Relaxed surfaces of La4O (Pm-3m)

Miller indices refer to the conventional cell with roughly a = 5.2 Å. A slab's termination, or an adsorbate's site, needn't be the most stable one. Unless it was free, the lattice is the bulk crystal's, which may come from another functional.

A (111) slab (32 La and 8 O atoms, net moment 4.3 μB), relaxed in r2SCAN+rVV10:
40
Lattice="7.3079 0 0 0 12.6576 0 0 0 27.5737" pbc="T T F"
La 0 4.31 9.225
La 3.654 10.389 9.233
O 0 0.019 9.339
La 1.929 1.186 9.25
La 5.379 1.186 9.25
La 1.732 7.424 9.331
La 5.576 7.424 9.331
La 0 10.397 9.347
La 3.654 4.234 9.443
O 3.654 2.14 10.767
O 0 8.402 10.821
La 3.654 6.332 12.146
La 0 12.656 12.084
La 3.654 12.615 12.197
La 1.814 3.133 12.328
La 5.494 3.133 12.328
La 0 6.287 12.262
La 1.845 9.472 12.316
La 5.463 9.472 12.316
O 0 4.199 13.8
O 3.654 10.568 13.773
La 1.84 11.634 15.246
La 5.467 11.634 15.246
La 1.809 5.295 15.257
La 5.499 5.295 15.257
La 3.654 8.48 15.312
La 0 2.152 15.377
La 0 8.435 15.428
La 3.654 2.111 15.49
O 3.654 6.365 16.753
O 0 12.627 16.807
La 0 10.533 18.131
O 3.654 2.091 18.235
La 3.654 4.37 18.227
La 1.922 7.343 18.243
La 5.385 7.343 18.243
La 1.725 0.924 18.324
La 5.583 0.924 18.324
La 0 4.378 18.341
La 3.654 10.457 18.349

A (100) slab (8 La and 2 O atoms, net moment 2 μB), relaxed in r2SCAN+rVV10 with the first 5 atoms held:
10
Lattice="5.1674 0 0 0 5.1674 0 0 0 23.3912" pbc="T T F"
La 2.584 0 10.404
La 0 2.584 10.404
O 2.584 2.584 10.404
La 0 0 12.987
La 2.584 2.584 12.987
La 0 0 7.767
La 2.584 2.584 7.969
La 2.584 0 15.591
La 0 2.584 15.591
O 2.584 2.584 15.658

A (311) slab (28 La and 7 O atoms, net moment 3.3 μB), relaxed in r2SCAN+rVV10 with the first 15 atoms held:
35
Lattice="7.3079 0 0 3.6539 12.1187 0 0 0 27.3253" pbc="T T F"
O 7.308 6.61 11.715
La 1.827 4.958 12.494
La 5.481 4.958 12.494
La 3.654 11.017 12.494
La 7.308 11.017 12.494
O 3.654 3.305 13.273
La 1.827 1.653 14.052
La 5.481 1.653 14.052
La 3.654 7.712 14.052
La 7.308 7.712 14.052
O 0 0 14.831
La 3.654 4.407 15.61
La 7.308 4.407 15.61
La 5.481 10.466 15.61
La 9.135 10.466 15.61
La 7.307 8.751 7.839
La 3.654 8.724 7.928
La 3.655 5.39 9.323
La 5.396 11.404 9.281
La 9.218 11.404 9.282
La 7.308 5.558 9.512
O 3.654 9.872 10.098
La 7.307 2.196 10.842
La 5.48 8.22 10.945
La 9.135 8.22 10.945
La 3.653 2.258 11.065
O 7.308 8.819 16.43
La 7.307 1.123 17.133
La 5.492 7.291 17.167
La 9.124 7.292 17.167
La 3.655 1.147 17.261
O 3.654 5.747 18.011
O 7.308 3.252 18.086
La 1.951 4.141 18.736
La 5.357 4.141 18.736

A (111) slab (16 La and 4 O atoms, net moment 3.6 μB), relaxed in r2SCAN+rVV10 with the first 10 atoms held:
20
Lattice="7.3079 0 0 3.6539 6.3288 0 0 0 26.082" pbc="T T F"
La 3.654 2.11 10.803
La 7.308 2.11 10.803
La 5.481 5.274 10.803
La 9.135 5.274 10.803
O 7.308 4.219 12.295
La 0 0 13.787
La 3.654 0 13.787
La 1.827 3.164 13.787
La 5.481 3.164 13.787
O 3.654 2.11 15.279
La 7.308 4.219 7.719
La 1.753 1.012 7.869
La 5.555 1.012 7.869
La 3.654 4.305 7.869
O 0 0 9.285
O 0 0 16.554
La 1.927 1.112 16.741
La 5.381 1.112 16.741
La 3.654 4.104 16.741
La 7.308 4.219 16.893

A (211) slab (20 La and 5 O atoms, net moment 3.7 μB), relaxed in r2SCAN+rVV10 with the first 8 atoms held:
25
Lattice="7.3079 0 0 0 8.9503 0 0 0 26.188" pbc="T T F"
La 0 0 12.039
La 3.654 0 12.039
O 3.654 4.475 12.039
La 1.827 2.983 13.094
La 5.481 2.983 13.094
O 0 1.492 14.149
La 0 5.967 14.149
La 3.654 5.967 14.149
La 3.654 5.801 7.793
La 0 5.801 7.958
La 1.745 8.713 8.714
La 5.563 8.713 8.714
O 0 7.379 9.842
La 0 2.904 9.917
La 3.654 3.045 10.037
La 1.828 5.935 10.989
La 5.479 5.935 10.989
La 1.859 0.058 15.12
La 5.449 0.058 15.12
La 0 3.002 16.216
La 3.654 3.121 16.331
O 3.654 7.604 16.273
O 0 5.259 16.778
La 1.928 6.273 17.298
La 5.38 6.273 17.298

A (221) slab (24 La and 6 O atoms, net moment 2.6 μB), relaxed in r2SCAN+rVV10 with the first 10 atoms held:
30
Lattice="7.3079 0 0 3.6539 10.9618 0 0 0 25.1136" pbc="T T F"
La 3.654 8.526 11.265
La 7.308 8.526 11.265
O 3.654 0 12.126
La 1.827 5.481 12.126
La 5.481 5.481 12.126
La 3.654 2.436 12.987
La 7.308 2.436 12.987
O 3.654 4.872 13.849
La 5.481 10.353 13.849
La 9.135 10.353 13.849
La 3.654 10.614 7.489
La 7.308 9.857 7.825
La 5.588 6.779 8.739
La 9.028 6.779 8.739
O 7.308 1.265 8.881
La 3.654 3.702 9.318
La 7.308 3.639 9.393
O 7.308 6.08 10.306
La 1.881 0.606 10.461
La 5.427 0.606 10.461
La 3.654 7.372 14.435
La 7.308 7.344 14.59
La 1.914 4.373 15.589
La 5.394 4.373 15.589
O 3.654 9.632 15.628
O 7.308 3.211 15.784
La 7.308 1.034 16.505
La 3.654 0.989 16.562
La 5.386 8.819 17.116
La 9.23 8.819 17.116

A (211) slab (40 La and 10 O atoms, net moment 4.7 μB), relaxed in r2SCAN+rVV10:
50
Lattice="7.3079 0 0 0 17.9005 0 0 0 26.188" pbc="T T F"
La 1.665 17.528 7.722
La 5.643 17.528 7.722
La 0 2.786 8.558
La 3.654 2.806 8.821
O 0 16.276 8.818
La 0 11.828 8.952
La 3.654 11.975 9.108
La 1.906 5.852 9.874
La 5.402 5.852 9.874
La 1.802 14.818 9.946
La 5.506 14.818 9.946
O 0 6.852 10.531
La 3.654 17.841 10.739
O 3.654 4.425 10.835
La 0 17.877 10.909
O 3.654 13.401 10.999
La 3.654 9.021 11.055
La 0 9.07 11.217
La 1.844 2.928 11.913
La 5.464 2.928 11.913
La 1.834 11.951 12.147
La 5.474 11.951 12.147
O 0 1.447 12.961
La 0 5.967 13.094
La 3.654 5.967 13.094
La 0 14.917 13.094
La 3.654 14.917 13.094
O 0 10.486 13.227
La 1.834 17.883 14.041
La 5.474 17.883 14.041
La 1.844 9.006 14.275
La 5.464 9.006 14.275
La 0 2.864 14.971
La 3.654 2.913 15.133
O 3.654 16.433 15.189
La 0 11.957 15.279
O 3.654 7.509 15.353
La 3.654 11.993 15.449
O 0 5.082 15.657
La 1.802 15.016 16.242
La 5.506 15.016 16.242
La 1.906 6.081 16.313
La 5.402 6.081 16.313
La 3.654 17.859 17.08
La 0 0.106 17.236
La 3.654 9.128 17.367
O 0 13.558 17.37
La 0 9.148 17.63
La 1.665 12.307 18.466
La 5.643 12.307 18.466

A (211) slab (20 La and 5 O atoms, net moment 4.7 μB), relaxed in r2SCAN+rVV10 with the first 10 atoms held:
25
Lattice="7.3079 0 0 0 8.9503 0 0 0 25.1332" pbc="T T F"
La 1.827 2.983 10.984
La 5.481 2.983 10.984
O 0 1.492 12.039
La 0 5.967 12.039
La 3.654 5.967 12.039
La 1.827 0 13.094
La 5.481 0 13.094
La 0 2.983 14.149
La 3.654 2.983 14.149
O 3.654 7.459 14.149
La 0 2.831 7.744
La 3.654 2.658 7.95
La 1.886 5.763 8.774
La 5.421 5.763 8.774
O 0 6.816 9.407
O 3.654 4.373 9.774
La 3.654 0.013 9.939
La 0 0.071 10.018
La 1.823 6.029 15.181
La 5.485 6.029 15.181
La 3.654 0.009 16.205
O 0 4.573 16.304
La 0 0.171 16.391
La 1.689 3.232 17.283
La 5.619 3.232 17.283

A (311) slab (28 La and 7 O atoms, net moment 6.1 μB), relaxed in r2SCAN+rVV10 with the first 11 atoms held:
35
Lattice="7.3079 0 0 3.6539 12.1187 0 0 0 26.5463" pbc="T T F"
O 7.308 6.61 11.715
La 1.827 4.958 12.494
La 5.481 4.958 12.494
La 3.654 11.017 12.494
La 7.308 11.017 12.494
O 3.654 3.305 13.273
La 1.827 1.653 14.052
La 5.481 1.653 14.052
La 3.654 7.712 14.052
La 7.308 7.712 14.052
O 0 0 14.831
La 7.308 8.587 7.777
La 3.654 8.521 7.893
La 3.654 5.431 9.29
La 5.426 11.35 9.255
La 9.19 11.35 9.255
La 7.308 5.504 9.507
O 3.654 0.19 10.027
O 3.654 9.805 10.009
La 7.308 2.216 10.913
La 5.483 8.197 10.937
La 9.132 8.197 10.937
La 3.654 2.235 11.046
La 3.654 4.473 15.577
La 5.509 10.494 15.633
La 9.107 10.494 15.633
La 7.308 4.403 15.749
O 7.308 8.821 16.442
La 7.308 1.077 17.113
La 5.501 7.296 17.172
La 9.114 7.296 17.172
La 3.654 1.275 17.308
O 3.654 5.734 18.004
La 2.004 4.153 18.749
La 5.304 4.153 18.749
